Relaxed structures from a DFT study of these cases:
- the reaction O-H* + RuCp2 → O-Ru(C5H5)* + CpH (RuCp2 = bis(cyclopentadienyl)ruthenium) at a full inhibitor layer of bis(dimethylamino)dimethylsilane (bound by SiMe2(NMe2)2 + H* → SiC4H12N* + C2H7N; 2.1 per nm²), less one molecule per cell, on amorphous SiO2 with 4.1 OH per nm²
- bis(cyclopentadienyl)ruthenium adsorbed on a full inhibitor layer of bis(dimethylamino)dimethylsilane (bound by SiMe2(NMe2)2 + H* → SiC4H12N* + C2H7N; 2.1 per nm²), less one molecule per cell, on amorphous SiO2 with 4.1 OH per nm²
- the reaction O-[C4H12NSi]* + RuCp2 → O-Ru(C5H5)* + [C4H12NSi]C5H5 (RuCp2 = bis(cyclopentadienyl)ruthenium) at a full inhibitor layer of bis(dimethylamino)dimethylsilane (bound by SiMe2(NMe2)2 + H* → SiC4H12N* + C2H7N; 2.1 per nm²) on amorphous SiO2 with 4.1 OH per nm²
- the reaction O-[C4H12NSi]* + RuCp2 → O-Ru(C5H5)* + [C4H12NSi]C5H5 (RuCp2 = bis(cyclopentadienyl)ruthenium) at a full inhibitor layer of bis(dimethylamino)dimethylsilane (bound by SiMe2(NMe2)2 + H* → SiC4H12N* + C2H7N; 2.1 per nm²), less one molecule per cell, on amorphous SiO2 with 4.1 OH per nm²
- the reaction O-H* + RuCp2 → O-Ru(C5H5)* + CpH (RuCp2 = bis(cyclopentadienyl)ruthenium) at a full inhibitor layer of bis(dimethylamino)dimethylsilane (bound by SiMe2(NMe2)2 + H* → SiC4H12N* + C2H7N; 2.1 per nm²) on amorphous SiO2 with 4.1 OH per nm²
- bis(cyclopentadienyl)ruthenium adsorbed on a full inhibitor layer of bis(dimethylamino)dimethylsilane (bound by SiMe2(NMe2)2 + H* → SiC4H12N* + C2H7N; 2.1 per nm²) on amorphous SiO2 with 4.1 OH per nm²

They can include metastable forms and reference structures, such as a clean host or a free molecule. Learned potentials proposed many of the starting structures, and made any amorphous part.

A slab (C13H38N2O60RuSi31), relaxed in r2SCAN+rVV10 with the first 34 atoms held:
145
Lattice="12.0481 0 0 -0.1842 12.0409 0 0 0 27.5" pbc="T T F"
H 6.495 8.504 6
H 1.397 2.37 6.221
H 5.891 4.253 6.189
H 11.44 11.547 6.235
O 0.269 11.591 6.618
O 0.771 2.226 6.933
O 8.161 3.645 7.092
H 10.633 4.226 7.212
Si 6.606 3.958 7.436
Si 6.571 8.685 7.449
Si 0.771 0.764 7.654
O 7.192 10.182 7.743
H 2.94 4.14 7.884
Si 9.444 3.98 8.027
O 5.941 2.668 8.148
O 7.549 7.546 8.092
O 5.076 8.57 8.086
O 2.237 0.405 8.21
O 6.488 5.182 8.481
O 9.145 0.083 8.704
O 11.695 0.874 8.784
O 9.067 5.368 8.81
O 3.884 10.753 8.875
O 9.703 2.679 8.951
Si 7.654 6.183 8.968
Si 7.948 10.878 9
Si 3.326 0.06 9.347
Si 10.2 1.178 9.301
Si 4.285 9.267 9.312
O 8.806 9.659 9.647
O 2.968 8.441 9.835
O 6.863 11.426 10.101
O 5.329 9.28 10.562
O 2.308 11.819 10.685
Si 3.02 4.296 9.331
O 3.013 5.89 9.479
O 4.471 1.165 9.661
Si 5.366 2.513 9.663
O 4.387 3.745 9.992
O 1.807 3.589 10.144
O 7.31 6.454 10.523
Si 2.85 7.027 10.582
O 6.555 2.632 10.774
O 10.337 1.075 10.898
Si 9.191 9.483 11.22
O 1.404 6.805 11.29
O 11.735 3.262 11.535
O 10.671 10.017 11.506
O 4.128 7.044 11.594
Si 1.305 3.31 11.659
O 9.016 7.962 11.723
Si 7.087 11.471 11.722
O 9.061 3.153 11.843
Si 10.485 2.318 11.919
Si 4.967 8.415 11.925
O 7.949 0.852 12.038
Si 7.594 2.413 11.997
Si 7.667 7.098 11.956
Si 1.994 0.286 12.133
O 8.157 10.343 12.094
O 1.961 1.923 12.214
O 0.307 11.818 12.329
O 6.401 7.961 12.521
O 1.699 4.579 12.627
Si 1.168 6.122 12.746
Si 11.415 10.61 12.811
O 5.852 11.319 12.752
O 3.986 9.26 12.886
O 7.969 5.976 13.063
O 0.253 9.358 13.335
O 2.717 11.611 13.265
O 10.776 1.802 13.401
O 11.708 6.12 13.357
O 7.062 2.797 13.477
H 9.307 3.834 13.565
O 1.932 7.169 13.745
H 4.989 5.714 13.799
O 10.394 11.246 13.908
Si 3.361 10.296 13.972
O 9.358 4.224 14.45
Si 1.141 8.478 14.362
Si 5.966 11.3 14.424
Si 10.292 0.709 14.504
Si 8.603 5.657 14.514
H 4.752 4.243 14.741
O 8.743 1.072 14.783
Si 7.348 1.901 14.843
C 4.725 5.334 14.79
O 6.186 0.796 14.935
H 1.026 2.657 14.935
Si 11.314 6.467 14.921
O 2.281 9.486 14.896
O 7.15 10.387 14.915
H 3.702 5.657 14.992
O 9.721 6.754 14.967
O 4.522 10.767 14.958
H 6.339 8.219 15.125
H 2.352 3.791 15.194
O 0.077 7.814 15.401
O 7.467 5.574 15.649
C 1.614 3.168 15.701
O 11.164 0.842 15.845
O 11.708 5.261 15.892
H 7.487 3.748 16.083
Si 5.901 5.994 16.052
C 5.947 7.857 16.078
O 7.226 2.819 16.16
H 11.161 1.719 16.32
H 2.155 2.402 16.261
H 4.979 8.33 16.253
H 10.507 10.271 16.478
Ru 7.746 9.677 16.678
Si 0.492 4.169 16.78
H 6.613 8.118 16.952
H 4.051 4.028 17.063
H 9.679 4.283 17.089
C 9.712 10.163 17.201
H 9.017 0.183 17.294
N 11.353 3.07 17.465
N 5.605 5.334 17.598
C 8.823 11.198 17.63
H 2.133 5.778 17.702
H 9.802 7.98 17.724
H 5.395 3.248 17.908
C 10.057 3.618 17.863
C 4.789 4.161 17.853
C 9.339 8.944 17.872
H 9.332 2.809 17.992
C 1.37 5.115 18.119
H 0.802 1.78 18.207
H 7.229 6.403 18.401
C 11.881 2.183 18.506
C 7.882 10.606 18.546
H 11.205 1.335 18.65
C 6.572 5.568 18.654
H 0.659 5.736 18.67
C 8.229 9.226 18.718
H 10.117 4.175 18.81
H 4.25 4.279 18.8
H 1.864 4.455 18.833
H 7.209 4.686 18.818
H 7.057 11.115 19.023
H 7.702 8.518 19.34
H 11.996 2.698 19.469
H 6.073 5.802 19.602

A slab (C8H34N2O60Si31), relaxed in r2SCAN+rVV10 with the first 34 atoms held:
135
Lattice="12.0481 0 0 -0.1842 12.0409 0 0 0 27.5" pbc="T T F"
H 6.495 8.504 6
H 1.397 2.37 6.221
H 5.891 4.253 6.189
H 11.44 11.547 6.235
O 0.269 11.591 6.618
O 0.771 2.226 6.933
O 8.161 3.645 7.092
H 10.633 4.226 7.212
Si 6.606 3.958 7.436
Si 6.571 8.685 7.449
Si 0.771 0.764 7.654
O 7.192 10.182 7.743
H 2.94 4.14 7.884
Si 9.444 3.98 8.027
O 5.941 2.668 8.148
O 7.549 7.546 8.092
O 5.076 8.57 8.086
O 2.237 0.405 8.21
O 6.488 5.182 8.481
O 9.145 0.083 8.704
O 11.695 0.874 8.784
O 9.067 5.368 8.81
O 3.884 10.753 8.875
O 9.703 2.679 8.951
Si 7.654 6.183 8.968
Si 7.948 10.878 9
Si 3.326 0.06 9.347
Si 10.2 1.178 9.301
Si 4.285 9.267 9.312
O 8.806 9.659 9.647
O 2.968 8.441 9.835
O 6.863 11.426 10.101
O 5.329 9.28 10.562
O 2.308 11.819 10.685
Si 3.018 4.295 9.33
O 3.01 5.889 9.472
O 4.473 1.164 9.662
Si 5.365 2.515 9.663
O 4.388 3.747 9.991
O 1.811 3.581 10.144
O 7.317 6.455 10.525
Si 2.847 7.024 10.578
O 6.558 2.634 10.772
O 10.342 1.075 10.899
Si 9.186 9.486 11.224
O 1.401 6.801 11.282
O 11.742 3.254 11.54
O 10.658 10.032 11.522
O 4.13 7.036 11.585
Si 1.312 3.306 11.663
O 9.007 7.972 11.737
Si 7.086 11.493 11.707
O 9.068 3.159 11.839
Si 10.489 2.317 11.924
Si 4.967 8.404 11.92
O 7.964 0.86 12.022
Si 7.601 2.423 11.992
Si 7.666 7.09 11.965
Si 2.003 0.28 12.141
O 8.143 10.351 12.109
O 1.97 1.917 12.217
O 0.315 11.814 12.356
O 6.402 7.964 12.518
O 1.703 4.579 12.622
Si 1.164 6.121 12.741
O 5.838 11.366 12.725
Si 11.412 10.611 12.831
O 3.991 9.257 12.877
O 7.967 5.972 13.07
O 11.703 6.119 13.344
O 2.737 11.604 13.268
O 10.77 1.803 13.409
O 0.24 9.355 13.352
O 7.062 2.786 13.472
H 9.305 3.863 13.571
O 1.933 7.172 13.731
H 5.013 5.635 13.79
O 10.368 11.247 13.915
Si 3.365 10.276 13.973
Si 1.136 8.466 14.37
H 7.979 10.411 14.411
Si 5.936 11.343 14.385
Si 10.297 0.719 14.526
O 9.31 4.215 14.472
Si 8.572 5.662 14.542
H 4.812 4.123 14.672
O 8.725 1.027 14.758
Si 7.363 1.91 14.846
C 4.737 5.209 14.759
O 6.184 0.809 14.939
H 0.985 2.633 14.882
H 3.694 5.479 14.936
Si 11.308 6.448 14.918
O 2.282 9.479 14.893
O 7.139 10.391 14.881
O 4.553 10.736 14.946
O 9.717 6.742 14.966
H 2.362 3.707 15.147
H 6.008 8.228 15.294
O 0.083 7.786 15.401
C 1.597 3.113 15.648
O 7.432 5.602 15.667
O 11.156 0.855 15.864
O 11.712 5.221 15.854
H 7.484 3.756 16.101
Si 5.829 5.907 16.084
H 2.104 2.319 16.202
O 7.263 2.816 16.162
C 5.669 7.742 16.211
H 11.168 1.731 16.355
H 4.627 8.027 16.377
Si 0.517 4.144 16.743
H 4.154 3.708 16.931
H 6.262 8.166 17.024
H 9.709 4.266 17.102
N 11.389 3.057 17.465
N 5.551 5.133 17.582
H 2.239 5.71 17.584
C 4.808 3.905 17.78
H 5.471 3.041 17.902
C 10.094 3.603 17.874
H 9.375 2.791 18.011
C 1.443 5.109 18.033
H 0.858 1.789 18.212
C 11.939 2.192 18.516
H 6.965 6.367 18.533
H 0.765 5.792 18.551
H 11.269 1.345 18.684
H 4.182 3.986 18.677
C 6.404 5.448 18.712
H 10.164 4.163 18.818
H 1.905 4.461 18.779
H 7.129 4.644 18.905
H 0.016 2.727 19.466
H 5.812 5.588 19.625

A slab (C18H44N2O60RuSi31), relaxed in r2SCAN+rVV10 with the first 34 atoms held:
156
Lattice="12.0481 0 0 -0.1842 12.0409 0 0 0 27.5" pbc="T T F"
H 6.495 8.504 6
H 1.397 2.37 6.221
H 5.891 4.253 6.189
H 11.44 11.547 6.235
O 0.269 11.591 6.618
O 0.771 2.226 6.933
O 8.161 3.645 7.092
H 10.633 4.226 7.212
Si 6.606 3.958 7.436
Si 6.571 8.685 7.449
Si 0.771 0.764 7.654
O 7.192 10.182 7.743
H 2.94 4.14 7.884
Si 9.444 3.98 8.027
O 5.941 2.668 8.148
O 7.549 7.546 8.092
O 5.076 8.57 8.086
O 2.237 0.405 8.21
O 6.488 5.182 8.481
O 9.145 0.083 8.704
O 11.695 0.874 8.784
O 9.067 5.368 8.81
O 3.884 10.753 8.875
O 9.703 2.679 8.951
Si 7.654 6.183 8.968
Si 7.948 10.878 9
Si 3.326 0.06 9.347
Si 10.2 1.178 9.301
Si 4.285 9.267 9.312
O 8.806 9.659 9.647
O 2.968 8.441 9.835
O 6.863 11.426 10.101
O 5.329 9.28 10.562
O 2.308 11.819 10.685
Si 3.003 4.296 9.339
O 2.943 5.885 9.535
O 4.474 1.168 9.665
Si 5.367 2.52 9.669
O 4.386 3.756 9.987
O 1.8 3.55 10.132
O 7.308 6.46 10.52
Si 2.808 7.044 10.624
O 6.561 2.636 10.79
O 10.363 1.079 10.897
Si 9.204 9.474 11.212
O 1.379 6.857 11.381
O 10.693 10.001 11.444
O 11.764 3.253 11.604
O 4.11 7.056 11.612
Si 1.336 3.321 11.672
O 9.01 7.964 11.734
Si 7.11 11.491 11.704
O 9.1 3.154 11.848
Si 10.514 2.297 11.949
Si 4.96 8.418 11.923
O 7.999 0.854 12.005
Si 7.633 2.417 11.991
Si 7.657 7.094 11.958
Si 2.017 0.307 12.133
O 8.168 10.346 12.104
O 2.014 1.939 12.217
O 0.317 11.86 12.321
O 6.404 7.985 12.508
O 1.766 4.612 12.585
Si 11.465 10.594 12.736
O 5.875 11.377 12.739
Si 1.188 6.126 12.841
O 4.004 9.297 12.878
O 7.923 5.962 13.059
O 0.395 9.385 13.181
O 2.751 11.647 13.269
O 10.772 1.744 13.427
O 7.13 2.747 13.493
H 9.376 3.927 13.59
O 11.792 6.03 13.572
H 5.33 4.922 13.846
O 1.976 7.193 13.81
O 10.375 11.157 13.812
Si 3.381 10.322 13.972
Si 1.167 8.534 14.328
H 7.929 10.263 14.296
Si 5.971 11.336 14.396
Si 10.344 0.599 14.503
O 9.356 4.292 14.485
Si 8.594 5.731 14.52
H 3.854 5.218 14.746
O 8.791 0.959 14.801
H 1.17 2.235 14.793
C 4.879 4.853 14.839
O 9.686 6.883 14.846
H 5.638 7.969 14.789
Si 7.446 1.869 14.858
H 0.115 3.663 14.879
H 1.872 3.845 14.901
O 2.296 9.543 14.9
O 7.163 10.358 14.873
O 6.25 0.79 14.983
O 4.568 10.772 14.952
H 4.843 3.794 15.103
Si 11.286 6.574 15.081
C 1.042 3.223 15.24
O 0.014 8.02 15.322
O 7.473 5.654 15.681
O 11.254 0.548 15.809
C 5.496 7.694 15.834
Si 5.845 5.892 16.041
H 7.7 3.712 16.065
H 4.468 7.942 16.11
O 7.371 2.808 16.158
O 11.574 5.629 16.317
H 2.688 5.914 16.368
H 6.169 8.336 16.405
H 11.386 1.28 16.484
H 10.362 3.639 16.579
H 9.727 8.577 16.707
H 3.317 2.005 16.865
H 2.077 0.789 17.124
Si 1.12 3.077 17.077
H 5.248 3.393 17.337
C 2.186 5.895 17.325
C 2.418 1.777 17.446
C 10.392 3.137 17.542
H 9.563 2.424 17.604
H 8.673 6.259 17.599
N 11.658 2.422 17.703
N 5.532 5.452 17.67
C 9.898 8.125 17.67
H 2.235 8.007 17.871
C 1.703 4.658 17.989
C 1.923 6.995 18.092
C 5.436 4.089 18.151
Ru 11.453 6.675 18.162
C 9.313 6.923 18.162
H 10.258 3.902 18.32
H 5.731 7.415 18.402
H 2.719 1.715 18.494
H 2.614 4.251 18.475
H 11.365 9.518 18.636
H 6.357 3.762 18.653
C 10.761 8.625 18.704
C 5.66 6.392 18.766
H 4.62 4.004 18.882
H 10.826 0.969 18.964
C 11.665 1.673 18.955
H 0.538 1.103 19.063
C 0.859 5.222 19.106
C 1.202 6.584 19.288
H 6.55 6.186 19.379
H 4.783 6.327 19.424
C 9.778 6.69 19.495
H 11.554 2.33 19.829
C 10.643 7.77 19.843
H 0.496 4.596 19.912
H 9.507 5.858 20.127
H 1.192 7.144 20.212
H 11.151 7.892 20.787

A slab (C9H27NO60RuSi30), relaxed in r2SCAN+rVV10 with the first 34 atoms held:
128
Lattice="12.0481 0 0 -0.1842 12.0409 0 0 0 27.5" pbc="T T F"
H 6.495 8.504 6
H 1.397 2.37 6.221
H 5.891 4.253 6.189
H 11.44 11.547 6.235
O 0.269 11.591 6.618
O 0.771 2.226 6.933
O 8.161 3.645 7.092
H 10.633 4.226 7.212
Si 6.606 3.958 7.436
Si 6.571 8.685 7.449
Si 0.771 0.764 7.654
O 7.192 10.182 7.743
H 2.94 4.14 7.884
Si 9.444 3.98 8.027
O 5.941 2.668 8.148
O 7.549 7.546 8.092
O 5.076 8.57 8.086
O 2.237 0.405 8.21
O 6.488 5.182 8.481
O 9.145 0.083 8.704
O 11.695 0.874 8.784
O 9.067 5.368 8.81
O 3.884 10.753 8.875
O 9.703 2.679 8.951
Si 7.654 6.183 8.968
Si 7.948 10.878 9
Si 3.326 0.06 9.347
Si 10.2 1.178 9.301
Si 4.285 9.267 9.312
O 8.806 9.659 9.647
O 2.968 8.441 9.835
O 6.863 11.426 10.101
O 5.329 9.28 10.562
O 2.308 11.819 10.685
Si 3.017 4.306 9.328
O 3.037 5.901 9.455
O 4.471 1.163 9.656
Si 5.357 2.515 9.66
O 4.38 3.745 9.989
O 1.802 3.621 10.152
O 7.324 6.444 10.527
Si 2.851 7.023 10.573
O 6.537 2.623 10.776
O 10.333 1.089 10.904
Si 9.175 9.484 11.227
O 1.401 6.79 11.255
O 11.729 3.272 11.525
O 10.642 10.052 11.514
O 4.129 7.037 11.586
O 9.038 3.199 11.748
Si 1.299 3.334 11.668
O 8.999 7.972 11.748
Si 7.083 11.508 11.705
Si 10.447 2.371 11.887
Si 4.971 8.4 11.922
Si 7.601 2.452 11.981
Si 7.674 7.061 11.972
Si 1.993 0.305 12.129
O 7.952 0.877 12.054
O 8.132 10.355 12.111
O 1.97 1.943 12.204
O 0.287 11.877 12.332
O 6.405 7.933 12.523
O 1.657 4.6 12.644
Si 1.13 6.151 12.729
O 5.821 11.357 12.697
Si 11.396 10.664 12.807
O 4.001 9.262 12.878
O 7.996 5.91 13.057
O 11.656 6.205 13.286
O 0.237 9.433 13.344
O 2.712 11.607 13.253
O 10.662 1.923 13.416
O 7.091 2.837 13.466
H 4.887 5.575 13.736
O 1.901 7.216 13.703
O 10.331 11.323 13.866
Si 3.351 10.286 13.961
H 9.817 3.934 14.131
H 7.894 10.303 14.282
Si 1.111 8.505 14.353
Si 5.914 11.352 14.355
Si 10.249 0.773 14.495
H 4.932 4.05 14.614
Si 8.513 5.762 14.586
C 4.7 5.111 14.708
Si 7.309 1.946 14.836
O 9.236 4.267 14.829
O 6.154 0.827 14.874
O 8.708 1.107 14.85
H 3.631 5.212 14.914
Si 11.27 6.505 14.884
O 9.667 6.86 14.875
O 2.272 9.496 14.886
O 7.135 10.428 14.861
O 4.533 10.763 14.933
H 5.727 8.235 15.117
O 0.039 7.85 15.37
O 7.331 5.772 15.65
O 11.19 0.89 15.8
O 11.631 5.243 15.764
Si 5.697 5.957 16.02
O 7.054 2.839 16.144
C 5.408 7.782 16.056
H 7.453 3.715 16.193
H 4.348 8.005 16.198
H 11.102 1.735 16.276
H 4.378 3.565 16.837
Ru 10.375 4.13 16.833
H 5.964 8.291 16.845
N 5.424 5.242 17.55
H 9.025 1.726 17.82
C 4.633 4.047 17.778
C 9.517 2.631 18.14
H 7.849 4.112 18.23
H 11.676 2.025 18.282
H 3.702 4.284 18.31
C 10.925 2.798 18.374
H 5.189 3.317 18.379
C 8.898 3.889 18.355
H 6.439 6.763 18.59
C 9.915 4.833 18.734
C 11.177 4.152 18.766
C 5.769 5.924 18.782
H 9.756 5.883 18.93
H 0.088 4.583 19.008
H 4.88 6.311 19.299
H 6.278 5.244 19.478

A molecule (C9H17NSi), relaxed in r2SCAN+rVV10:
28
C9H17NSi
Si 0.115 -0.337 -0.906
C -1.271 -0.745 -2.09
H -1.302 -1.817 -2.293
H -2.252 -0.443 -1.722
H -1.108 -0.231 -3.041
C 1.748 -0.785 -1.695
H 1.811 -1.861 -1.87
H 2.609 -0.49 -1.095
H 1.841 -0.285 -2.663
C 1.004 -1.463 1.476
N -0.086 -1.205 0.556
C -1.38 -1.431 1.168
H 0.981 -2.506 1.816
H 1.967 -1.288 0.997
H 0.95 -0.818 2.363
H -1.474 -2.474 1.495
H -2.184 -1.227 0.462
H -1.534 -0.788 2.045
C 0.109 1.59 -0.679
C 1.153 1.879 0.321
C 0.552 2.191 1.5
C -0.876 2.206 1.31
C -1.154 1.904 0.013
H 0.247 1.985 -1.69
H 2.215 1.795 0.14
H 1.055 2.387 2.437
H -1.603 2.415 2.084
H -2.134 1.84 -0.439
